Relaxed surfaces of ScWO4Cl (P4/nmm)

Miller indices refer to the conventional cell with roughly a = 7.0 Å, c = 5.1 Å. A slab's termination, or an adsorbate's site, needn't be the most stable one. Unless it was free, the lattice is the bulk crystal's, which may come from another functional.

A (001) slab (4 Cl, 16 O, 4 Sc and 4 W atoms), relaxed in r2SCAN:
28
Lattice="6.9923 0 0 0 6.9923 0 0 0 27.4512" pbc="T T F"
Cl 5.244 5.244 7.267
Sc 5.244 5.244 9.539
O 5.244 0.312 9.997
O 5.244 3.185 9.997
O 0.312 5.244 9.997
O 3.185 5.244 9.997
W 5.244 1.748 11.024
W 1.748 5.244 11.024
O 3.754 1.748 12.011
O 6.735 1.748 12.011
O 1.748 3.754 12.011
O 1.748 6.735 12.011
Sc 1.748 1.748 12.513
Cl 5.244 5.244 12.564
Cl 1.748 1.748 14.887
Sc 5.244 5.244 14.938
O 5.244 0.258 15.44
O 5.244 3.239 15.44
O 0.258 5.244 15.44
O 3.239 5.244 15.44
W 5.244 1.748 16.427
W 1.748 5.244 16.427
O 3.808 1.748 17.454
O 6.681 1.748 17.454
O 1.748 3.808 17.454
O 1.748 6.681 17.454
Sc 1.748 1.748 17.912
Cl 1.748 1.748 20.184

A (102) slab (10 Cl, 40 O, 10 Sc and 10 W atoms), relaxed in r2SCAN:
70
Lattice="6.9923 0 0 0 14.899 0 0 0 30.2986" pbc="T T F"
Cl 5.244 10.405 7.326
O 5.244 0.693 7.911
O 5.244 13.222 9.325
W 5.244 0.092 9.494
Sc 5.244 11.166 9.472
Cl 5.244 3.503 9.812
O 0.324 11.251 9.862
O 3.173 11.251 9.862
O 3.614 0.513 10.263
O 6.874 0.513 10.263
O 5.244 9.355 10.594
W 1.748 11.576 10.838
Sc 1.748 0.339 10.941
O 1.748 13.305 11.332
O 5.244 6.641 11.511
Sc 5.244 4.574 11.868
W 5.244 8.337 12.032
O 0.306 4.71 12.243
O 3.191 4.71 12.243
O 1.748 10.497 12.252
Cl 5.244 12.096 12.328
O 3.756 8.663 12.967
O 6.732 8.663 12.967
Cl 1.748 1.396 13.097
O 5.244 2.879 13.079
W 1.748 5.079 13.199
Sc 1.748 8.847 13.45
O 1.748 6.817 13.582
O 5.244 0.172 14.079
W 5.244 1.889 14.543
Sc 5.244 13.05 14.523
Cl 5.244 5.749 14.619
O 1.748 4.142 14.708
O 0.301 13.176 14.792
O 3.196 13.176 14.792
O 3.797 2.25 15.507
O 6.692 2.25 15.507
O 5.244 11.283 15.59
Cl 1.748 9.677 15.68
Sc 1.748 2.375 15.776
W 1.748 13.537 15.756
O 1.748 0.355 16.22
O 5.244 8.609 16.716
Sc 5.244 6.578 16.849
W 5.244 10.347 17.099
O 1.748 12.547 17.219
Cl 5.244 14.03 17.201
O 0.26 6.763 17.332
O 3.236 6.763 17.332
Cl 1.748 3.33 17.971
O 5.244 4.929 18.046
O 3.802 10.716 18.056
O 6.687 10.716 18.056
W 1.748 7.089 18.267
Sc 1.748 10.852 18.43
O 1.748 8.785 18.788
O 5.244 2.121 18.967
Sc 5.244 0.188 19.357
W 5.244 3.85 19.46
O 1.748 6.071 19.705
O 0.118 0.014 20.035
O 3.378 0.014 20.035
O 3.82 4.175 20.436
O 6.669 4.175 20.436
Cl 1.748 11.923 20.487
W 1.748 0.435 20.804
Sc 1.748 4.26 20.827
O 1.748 2.203 20.973
O 1.748 14.733 22.388
Cl 1.748 5.021 22.973
